Relaxed structures from a DFT study of Ta on Mo's site in free-standing monolayer 2H-MoSe2

They can include metastable forms and reference structures, such as a clean host or a free molecule. Learned potentials proposed many of the starting structures, and made any amorphous part.

A slab (Mo35Se72Ta, charge -1), relaxed in r2SCAN+rVV10:
108
Lattice="19.822 0 0 -9.911 17.1663 0 0 0 19" pbc="T T F"
Se 0.002 1.941 7.826
Se 3.306 1.908 7.849
Se 6.609 1.905 7.847
Se 9.911 1.906 7.845
Se 13.214 1.906 7.844
Se 16.519 1.908 7.846
Se -1.654 4.779 7.843
Se 1.655 4.778 7.845
Se 4.954 4.769 7.847
Se 8.258 4.768 7.846
Se 11.563 4.769 7.845
Se 14.867 4.771 7.845
Se -3.303 7.634 7.844
Se 0 7.633 7.845
Se 3.302 7.632 7.845
Se 6.605 7.629 7.846
Se 9.91 7.629 7.845
Se 13.215 7.631 7.845
Se -4.951 10.489 7.844
Se -1.65 10.491 7.845
Se 1.65 10.49 7.844
Se 4.951 10.488 7.843
Se 8.257 10.49 7.845
Se 11.565 10.49 7.846
Se -6.599 13.344 7.844
Se -3.3 13.349 7.845
Se 0 13.349 7.843
Se 3.3 13.349 7.842
Se 6.6 13.343 7.841
Se 9.912 13.35 7.845
Se -8.228 16.195 7.827
Se -4.944 16.209 7.843
Se -1.649 16.209 7.844
Se 1.649 16.21 7.842
Se 4.946 16.21 7.84
Se 8.233 16.196 7.825
Ta 0.001 0 9.5
Mo 3.329 -0.002 9.502
Mo -1.661 2.88 9.5
Mo 1.663 2.88 9.502
Mo 4.959 2.862 9.503
Mo 8.261 2.86 9.502
Mo 11.562 2.86 9.501
Mo 14.864 2.863 9.499
Mo -3.304 5.731 9.501
Mo 0 5.73 9.502
Mo 3.304 5.73 9.503
Mo 6.607 5.723 9.503
Mo 9.911 5.722 9.502
Mo 13.215 5.723 9.501
Mo -4.954 8.585 9.502
Mo -1.651 8.587 9.502
Mo 1.651 8.586 9.502
Mo 4.953 8.584 9.502
Mo 8.258 8.582 9.502
Mo 11.563 8.582 9.502
Mo -6.6 11.439 9.502
Mo -3.3 11.442 9.502
Mo 0 11.444 9.502
Mo 3.301 11.443 9.501
Mo 6.599 11.439 9.5
Mo 9.91 11.442 9.501
Mo -8.249 14.285 9.501
Mo -4.948 14.301 9.502
Mo -1.648 14.303 9.502
Mo 1.65 14.303 9.5
Mo 4.949 14.302 9.499
Mo 8.249 14.285 9.499
Mo -3.295 17.161 9.502
Mo 0 17.164 9.501
Mo 3.297 17.162 9.499
Mo 6.586 17.165 9.498
Se 0 1.939 11.175
Se 3.305 1.907 11.156
Se 6.609 1.905 11.159
Se 9.912 1.905 11.158
Se 13.215 1.905 11.155
Se 16.518 1.907 11.152
Se -1.655 4.777 11.16
Se 1.654 4.777 11.161
Se 4.955 4.769 11.159
Se 8.259 4.768 11.159
Se 11.564 4.768 11.157
Se 14.867 4.769 11.157
Se -3.303 7.633 11.16
Se 0 7.633 11.16
Se 3.302 7.633 11.161
Se 6.606 7.63 11.159
Se 9.911 7.63 11.158
Se 13.215 7.63 11.158
Se -4.952 10.489 11.16
Se -1.65 10.491 11.16
Se 1.651 10.492 11.159
Se 4.951 10.49 11.159
Se 8.256 10.491 11.157
Se 11.564 10.491 11.157
Se -6.6 13.344 11.159
Se -3.299 13.349 11.159
Se 0.001 13.35 11.159
Se 3.301 13.35 11.157
Se 6.6 13.345 11.157
Se 9.91 13.35 11.155
Se -8.23 16.196 11.174
Se -4.945 16.209 11.162
Se -1.647 16.209 11.16
Se 1.65 16.21 11.157
Se 4.947 16.21 11.157
Se 8.232 16.196 11.173

A slab (Mo35Se72Ta, charge -1), relaxed in HSE06:
108
Lattice="19.6876 0 0 -9.8438 17.05 0 0 0 19" pbc="T T F"
Se 0 1.934 7.829
Se 6.565 1.893 7.85
Se -1.644 4.747 7.849
Se 1.644 4.747 7.848
Se 4.921 4.738 7.85
Se -3.28 7.582 7.849
Se 0 7.582 7.849
Se 3.28 7.582 7.848
Se -4.917 10.418 7.849
Se -1.639 10.42 7.849
Se 1.64 10.42 7.849
Se 4.918 10.418 7.849
Se -6.554 13.252 7.848
Se -3.277 13.258 7.849
Se 0.001 13.259 7.849
Se 3.278 13.259 7.85
Se 6.555 13.252 7.849
Se -8.168 16.083 7.829
Se -4.909 16.1 7.847
Se -1.636 16.099 7.848
Se 1.638 16.099 7.849
Se 4.911 16.1 7.849
Se 8.168 16.082 7.83
Se 3.283 1.895 7.854
Se 9.845 1.893 7.85
Se 13.124 1.893 7.851
Se 16.405 1.895 7.856
Se 8.203 4.736 7.85
Se 11.485 4.736 7.851
Se 14.766 4.738 7.851
Se 6.561 7.578 7.85
Se 9.844 7.578 7.85
Se 13.126 7.579 7.851
Se 8.201 10.419 7.851
Se 11.486 10.419 7.851
Se 9.844 13.26 7.855
Ta 0 0 9.5
Mo 3.308 -0.001 9.499
Mo 16.381 -0.001 9.501
Mo 4.926 2.843 9.499
Mo 8.205 2.841 9.499
Mo 11.484 2.841 9.499
Mo 14.762 2.844 9.5
Mo -1.653 2.864 9.5
Mo 1.654 2.864 9.499
Mo -3.282 5.693 9.5
Mo 0 5.692 9.499
Mo 3.282 5.693 9.499
Mo 6.563 5.684 9.499
Mo 9.844 5.683 9.499
Mo 13.125 5.685 9.5
Mo -4.919 8.527 9.499
Mo -1.64 8.529 9.499
Mo 1.64 8.529 9.499
Mo 4.919 8.526 9.499
Mo 8.202 8.524 9.499
Mo 11.485 8.524 9.499
Mo -6.554 11.361 9.499
Mo -3.277 11.365 9.499
Mo 0 11.366 9.499
Mo 3.278 11.365 9.5
Mo 6.554 11.36 9.5
Mo 9.843 11.363 9.5
Mo -8.189 14.186 9.5
Mo -4.913 14.204 9.499
Mo -1.637 14.205 9.499
Mo 1.638 14.206 9.5
Mo 4.914 14.204 9.5
Mo 8.191 14.186 9.5
Mo -3.271 17.046 9.499
Mo 0 17.047 9.499
Mo 3.273 17.046 9.5
Se 3.284 1.895 11.144
Se 6.565 1.893 11.147
Se 9.844 1.893 11.148
Se 13.124 1.893 11.149
Se 16.406 1.895 11.145
Se 4.922 4.738 11.147
Se 8.203 4.736 11.148
Se 11.485 4.736 11.148
Se 14.766 4.738 11.149
Se 0 7.582 11.15
Se 3.28 7.582 11.15
Se 6.561 7.578 11.148
Se 9.844 7.578 11.148
Se 13.126 7.579 11.148
Se -1.639 10.42 11.15
Se 1.639 10.42 11.15
Se 8.201 10.418 11.148
Se 11.486 10.419 11.148
Se -3.277 13.259 11.149
Se 9.845 13.259 11.145
Se -1.637 16.099 11.15
Se 0.001 1.934 11.17
Se -1.644 4.748 11.151
Se 1.644 4.747 11.15
Se -3.28 7.583 11.15
Se -4.917 10.418 11.15
Se 4.918 10.417 11.151
Se -6.553 13.252 11.151
Se 0.001 13.259 11.15
Se 3.278 13.258 11.15
Se 6.555 13.252 11.151
Se -8.167 16.083 11.17
Se -4.909 16.1 11.15
Se 1.637 16.099 11.151
Se 4.91 16.1 11.152
Se 8.169 16.082 11.171

A slab (Mo35Se72Ta, charge -2, net moment 1 μB), relaxed in r2SCAN+rVV10:
108
Lattice="19.822 0 0 -9.911 17.1663 0 0 0 19" pbc="T T F"
Se 0.002 1.94 7.828
Se 3.306 1.908 7.849
Se 6.608 1.907 7.848
Se 9.912 1.907 7.847
Se 13.217 1.906 7.846
Se 16.52 1.908 7.848
Se -1.652 4.777 7.845
Se 1.656 4.777 7.844
Se 4.955 4.769 7.849
Se 8.26 4.769 7.847
Se 11.563 4.769 7.846
Se 14.869 4.769 7.847
Se -3.304 7.633 7.846
Se 0 7.631 7.848
Se 3.305 7.632 7.846
Se 6.607 7.63 7.848
Se 9.911 7.629 7.847
Se 13.216 7.63 7.847
Se -4.952 10.488 7.846
Se -1.65 10.491 7.846
Se 1.65 10.49 7.847
Se 4.953 10.488 7.845
Se 8.259 10.492 7.847
Se 11.564 10.492 7.848
Se -6.6 13.346 7.845
Se 0 13.349 7.846
Se 3.302 13.35 7.845
Se 6.601 13.346 7.843
Se -3.301 13.35 7.847
Se 9.912 13.351 7.847
Se -8.229 16.197 7.828
Se -4.945 16.211 7.843
Se -1.647 16.212 7.845
Se 1.65 16.211 7.844
Se 4.948 16.209 7.843
Se 8.234 16.197 7.827
Ta 0.001 0.001 9.5
Mo 3.328 0.001 9.501
Mo 9.913 -0.001 9.5
Mo 16.499 0 9.499
Mo -1.661 2.879 9.5
Mo 1.665 2.88 9.502
Mo 4.958 2.861 9.502
Mo 8.261 2.861 9.501
Mo 11.564 2.861 9.5
Mo 14.868 2.861 9.499
Mo -3.301 5.729 9.501
Mo 0.002 5.727 9.502
Mo 3.303 5.729 9.502
Mo 6.609 5.722 9.502
Mo 9.912 5.722 9.501
Mo 13.216 5.722 9.5
Mo -4.954 8.584 9.501
Mo -1.652 8.586 9.501
Mo 1.653 8.585 9.502
Mo 4.954 8.584 9.501
Mo 8.26 8.583 9.501
Mo 11.563 8.584 9.501
Mo -6.6 11.442 9.501
Mo -3.301 11.442 9.501
Mo 0 11.444 9.501
Mo 3.302 11.442 9.5
Mo 6.6 11.442 9.5
Mo 9.911 11.445 9.5
Mo -8.249 14.286 9.5
Mo -4.95 14.304 9.501
Mo -1.649 14.305 9.501
Mo 1.65 14.304 9.5
Mo 4.951 14.302 9.499
Mo 8.25 14.286 9.499
Mo -3.297 17.162 9.501
Mo 3.299 17.161 9.499
Se 0.001 1.939 11.173
Se 3.306 1.908 11.154
Se 6.609 1.906 11.155
Se 9.913 1.906 11.154
Se 13.217 1.906 11.152
Se 16.519 1.907 11.152
Se -1.653 4.777 11.157
Se 1.655 4.777 11.16
Se 4.956 4.769 11.156
Se 8.261 4.769 11.155
Se 11.564 4.768 11.154
Se 14.869 4.768 11.153
Se -3.304 7.633 11.156
Se 0 7.632 11.155
Se 3.305 7.633 11.157
Se 6.607 7.63 11.155
Se 9.912 7.63 11.155
Se 13.216 7.63 11.154
Se -4.952 10.488 11.156
Se -1.65 10.491 11.156
Se 1.651 10.491 11.155
Se 4.953 10.489 11.156
Se 8.258 10.492 11.153
Se 11.564 10.492 11.154
Se -6.6 13.346 11.157
Se 0.001 13.35 11.155
Se 6.601 13.347 11.155
Se -3.301 13.35 11.155
Se 3.302 13.351 11.154
Se 9.911 13.351 11.153
Se -8.23 16.198 11.172
Se -4.945 16.211 11.16
Se -1.646 16.212 11.156
Se 1.65 16.211 11.155
Se 4.948 16.209 11.155
Se 8.234 16.197 11.171

A slab (Mo35Se72Ta, charge +1), relaxed in rev-vdW-DF2:
108
Lattice="19.8217 0 0 -9.9108 17.1661 0 0 0 19" pbc="T T F"
Se -0.004 1.942 7.814
Se 3.311 1.914 7.823
Se 6.615 1.906 7.822
Se 9.909 1.906 7.824
Se 13.213 1.91 7.825
Se 16.525 1.904 7.838
Se -1.655 4.792 7.811
Se 1.659 4.777 7.825
Se 4.956 4.769 7.828
Se 8.261 4.771 7.824
Se 11.565 4.767 7.826
Se 14.864 4.768 7.825
Se -3.302 7.632 7.826
Se -0.001 7.632 7.826
Se 3.305 7.637 7.821
Se 6.609 7.628 7.825
Se 9.909 7.627 7.824
Se 13.215 7.632 7.824
Se -4.953 10.488 7.824
Se -1.651 10.494 7.823
Se 1.653 10.49 7.825
Se 4.95 10.486 7.821
Se 8.259 10.489 7.828
Se 11.568 10.484 7.822
Se -6.603 13.346 7.83
Se -3.297 13.348 7.821
Se -0.003 13.349 7.823
Se 6.603 13.34 7.825
Se 9.909 13.342 7.823
Se 3.301 13.351 7.826
Se -8.225 16.193 7.795
Se -4.948 16.212 7.83
Se -1.648 16.212 7.824
Se 1.651 16.21 7.826
Se 4.933 16.203 7.81
Se 8.227 16.199 7.815
Mo 3.309 0.009 9.5
Mo 6.616 0.001 9.499
Mo 9.913 -0.001 9.499
Mo 13.215 0.001 9.499
Mo -1.655 2.915 9.5
Mo 1.672 2.874 9.499
Mo 4.965 2.856 9.499
Mo 8.261 2.865 9.499
Mo 11.559 2.857 9.499
Mo 14.865 2.862 9.499
Mo -3.304 5.722 9.499
Mo -0.004 5.723 9.499
Mo 3.306 5.738 9.499
Mo 6.609 5.722 9.499
Mo 9.913 5.721 9.499
Mo 13.216 5.727 9.499
Mo -4.953 8.582 9.499
Mo -1.651 8.591 9.499
Mo 1.653 8.583 9.499
Mo 4.956 8.583 9.499
Mo 8.26 8.582 9.499
Mo 11.56 8.579 9.499
Mo -6.604 11.436 9.499
Mo -3.303 11.444 9.499
Mo 0.002 11.443 9.499
Mo 3.304 11.443 9.499
Mo 6.595 11.435 9.499
Mo 9.921 11.438 9.5
Mo -4.941 14.297 9.499
Mo -1.651 14.305 9.499
Mo 1.645 14.301 9.499
Mo 4.953 14.308 9.499
Mo 8.257 14.281 9.5
Mo 11.558 14.296 9.5
Mo 6.558 17.142 9.499
Ta -9.888 17.154 9.5
Se -0.004 1.943 11.186
Se 3.311 1.915 11.176
Se 6.616 1.906 11.176
Se 9.909 1.906 11.174
Se 13.213 1.91 11.174
Se 16.524 1.904 11.161
Se -1.655 4.793 11.188
Se 1.659 4.778 11.173
Se 4.956 4.769 11.171
Se 8.261 4.771 11.174
Se 11.565 4.767 11.172
Se 14.863 4.769 11.174
Se -3.302 7.632 11.172
Se -0.001 7.632 11.172
Se 3.305 7.637 11.178
Se 6.609 7.628 11.174
Se 9.909 7.627 11.174
Se 13.215 7.632 11.174
Se -4.953 10.487 11.175
Se -1.65 10.494 11.175
Se 1.653 10.49 11.174
Se 4.95 10.486 11.178
Se 8.259 10.489 11.171
Se 11.568 10.483 11.176
Se -6.603 13.345 11.169
Se -3.297 13.348 11.178
Se -0.003 13.348 11.175
Se 6.602 13.34 11.174
Se 9.908 13.341 11.176
Se 3.301 13.351 11.172
Se -8.225 16.193 11.205
Se -4.948 16.212 11.169
Se -1.648 16.212 11.175
Se 1.651 16.21 11.172
Se 4.933 16.203 11.188
Se 8.226 16.199 11.185

A slab (Mo35Se72Ta, net moment 1 μB), relaxed in rev-vdW-DF2:
108
Lattice="19.8217 0 0 -9.9108 17.1661 0 0 0 19" pbc="T T F"
Se -0.002 1.942 7.812
Se 3.308 1.911 7.828
Se 6.612 1.906 7.826
Se 9.91 1.906 7.826
Se 13.213 1.908 7.827
Se 16.522 1.906 7.837
Se -1.655 4.787 7.817
Se 1.657 4.778 7.825
Se 4.956 4.769 7.829
Se 8.26 4.769 7.827
Se 11.564 4.768 7.828
Se 14.866 4.769 7.827
Se -3.302 7.633 7.827
Se 0 7.633 7.827
Se 3.304 7.635 7.824
Se 6.608 7.629 7.827
Se 9.91 7.628 7.827
Se 13.215 7.631 7.826
Se -4.952 10.488 7.825
Se -1.65 10.492 7.825
Se 1.652 10.49 7.826
Se 4.951 10.487 7.824
Se 8.258 10.49 7.829
Se 11.566 10.487 7.826
Se -6.602 13.345 7.829
Se -3.299 13.349 7.824
Se -0.001 13.349 7.825
Se 3.301 13.35 7.827
Se 6.601 13.342 7.826
Se 9.91 13.346 7.827
Se -8.226 16.194 7.801
Se -4.947 16.211 7.829
Se -1.649 16.21 7.826
Se 1.65 16.21 7.827
Se 4.938 16.206 7.816
Se 8.228 16.197 7.813
Mo 3.316 0.003 9.5
Mo 6.616 -0.001 9.5
Mo -1.656 2.902 9.5
Mo 1.669 2.879 9.5
Mo 4.962 2.858 9.5
Mo 8.261 2.862 9.5
Mo 11.561 2.858 9.5
Mo 14.863 2.862 9.5
Mo -3.303 5.726 9.5
Mo -0.003 5.725 9.5
Mo 3.304 5.734 9.5
Mo 6.608 5.723 9.5
Mo 9.912 5.721 9.5
Mo 13.216 5.725 9.5
Mo -4.953 8.583 9.5
Mo -1.651 8.589 9.5
Mo 1.653 8.585 9.5
Mo 4.954 8.584 9.5
Mo 8.259 8.582 9.5
Mo 11.562 8.581 9.5
Mo -6.602 11.437 9.5
Mo -3.301 11.443 9.5
Mo 0.001 11.443 9.5
Mo 3.302 11.443 9.5
Mo 6.597 11.437 9.5
Mo 9.916 11.44 9.5
Mo -4.944 14.299 9.5
Mo -1.65 14.303 9.5
Mo 1.647 14.302 9.499
Mo 4.951 14.306 9.499
Mo 8.253 14.282 9.5
Mo 11.566 14.293 9.5
Mo 6.569 17.149 9.499
Ta -9.896 17.159 9.5
Mo 0.001 17.164 9.5
Mo 3.301 17.164 9.5
Se -0.002 1.942 11.187
Se 3.308 1.911 11.172
Se 6.612 1.906 11.174
Se 9.91 1.906 11.173
Se 13.213 1.907 11.173
Se 16.522 1.905 11.162
Se -1.655 4.787 11.183
Se 1.657 4.778 11.174
Se 4.956 4.769 11.17
Se 8.26 4.769 11.173
Se 11.564 4.768 11.171
Se 14.866 4.769 11.172
Se -3.302 7.633 11.173
Se 0 7.633 11.172
Se 3.304 7.635 11.176
Se 6.608 7.629 11.173
Se 9.91 7.628 11.173
Se 13.215 7.631 11.173
Se -4.952 10.488 11.174
Se -1.65 10.492 11.174
Se 1.652 10.491 11.173
Se 4.951 10.487 11.176
Se 8.258 10.49 11.17
Se 11.566 10.487 11.174
Se -6.602 13.344 11.171
Se -3.298 13.348 11.176
Se -0.001 13.349 11.174
Se 3.301 13.35 11.172
Se 6.601 13.342 11.173
Se 9.909 13.346 11.173
Se -8.226 16.194 11.199
Se -4.946 16.211 11.171
Se -1.648 16.21 11.174
Se 1.65 16.21 11.172
Se 4.938 16.206 11.182
Se 8.228 16.197 11.186

A slab (Mo35Se72Ta, charge -1), relaxed in rev-vdW-DF2:
108
Lattice="19.8217 0 0 -9.9108 17.1661 0 0 0 19" pbc="T T F"
Se 0.002 1.942 7.81
Se 3.305 1.907 7.835
Se 6.608 1.905 7.832
Se 9.911 1.906 7.83
Se 13.214 1.906 7.828
Se 16.52 1.908 7.832
Se -1.654 4.78 7.827
Se 1.654 4.779 7.829
Se 4.954 4.769 7.832
Se 8.258 4.768 7.832
Se 11.563 4.769 7.83
Se 14.868 4.771 7.83
Se -3.303 7.634 7.829
Se 0 7.634 7.829
Se 3.302 7.633 7.829
Se 6.605 7.63 7.831
Se 9.91 7.63 7.831
Se 13.216 7.631 7.83
Se -4.951 10.49 7.829
Se -1.65 10.491 7.829
Se 1.65 10.491 7.828
Se 4.951 10.488 7.827
Se 8.257 10.491 7.83
Se 11.564 10.491 7.831
Se -6.599 13.344 7.829
Se -3.299 13.349 7.829
Se 0 13.349 7.828
Se 3.3 13.349 7.827
Se 6.6 13.343 7.825
Se 9.911 13.351 7.831
Se -8.227 16.195 7.811
Se -4.944 16.209 7.828
Se -1.648 16.209 7.828
Se 1.649 16.209 7.827
Se 4.946 16.209 7.824
Se 8.231 16.195 7.809
Ta 0.001 0.001 9.5
Mo -1.659 2.882 9.5
Mo 1.661 2.881 9.502
Mo 4.958 2.862 9.503
Mo 8.26 2.86 9.502
Mo 11.562 2.86 9.501
Mo 14.865 2.863 9.499
Mo -3.303 5.732 9.501
Mo 0 5.731 9.502
Mo 3.303 5.731 9.503
Mo 6.606 5.723 9.503
Mo 9.911 5.722 9.502
Mo 13.215 5.724 9.501
Mo -4.953 8.585 9.502
Mo -1.651 8.587 9.502
Mo 1.651 8.587 9.502
Mo 4.952 8.585 9.502
Mo 8.257 8.583 9.502
Mo 11.563 8.583 9.502
Mo -6.599 11.439 9.502
Mo -3.3 11.442 9.502
Mo 0 11.444 9.502
Mo 3.3 11.443 9.501
Mo 6.598 11.439 9.5
Mo 9.91 11.442 9.501
Mo -8.247 14.286 9.501
Mo -4.947 14.301 9.502
Mo -1.648 14.302 9.502
Mo 1.649 14.302 9.5
Mo 4.948 14.301 9.499
Mo 8.247 14.286 9.499
Mo -6.582 17.163 9.502
Mo -3.295 17.161 9.502
Mo 0 17.163 9.501
Mo 3.297 17.161 9.499
Mo 6.586 17.162 9.498
Se 0 1.941 11.191
Se 3.304 1.906 11.171
Se 6.609 1.905 11.174
Se 9.912 1.905 11.173
Se 13.215 1.905 11.17
Se 16.519 1.906 11.166
Se -1.655 4.778 11.175
Se 1.653 4.778 11.176
Se 4.954 4.769 11.174
Se 8.259 4.768 11.173
Se 11.564 4.768 11.172
Se 14.868 4.769 11.172
Se -3.303 7.634 11.175
Se 0 7.634 11.175
Se 3.302 7.634 11.176
Se 6.605 7.63 11.174
Se 9.91 7.63 11.173
Se 13.215 7.63 11.173
Se -4.951 10.489 11.175
Se -1.65 10.492 11.175
Se 1.651 10.492 11.175
Se 4.951 10.49 11.175
Se 8.256 10.492 11.172
Se 11.564 10.492 11.172
Se -6.6 13.344 11.175
Se -3.299 13.349 11.175
Se 0.001 13.35 11.174
Se 3.301 13.35 11.172
Se 6.6 13.345 11.173
Se 9.91 13.352 11.169
Se -8.228 16.195 11.191
Se -4.944 16.209 11.177
Se -1.647 16.209 11.175
Se 1.65 16.209 11.173
Se 4.946 16.209 11.172
Se 8.231 16.195 11.189
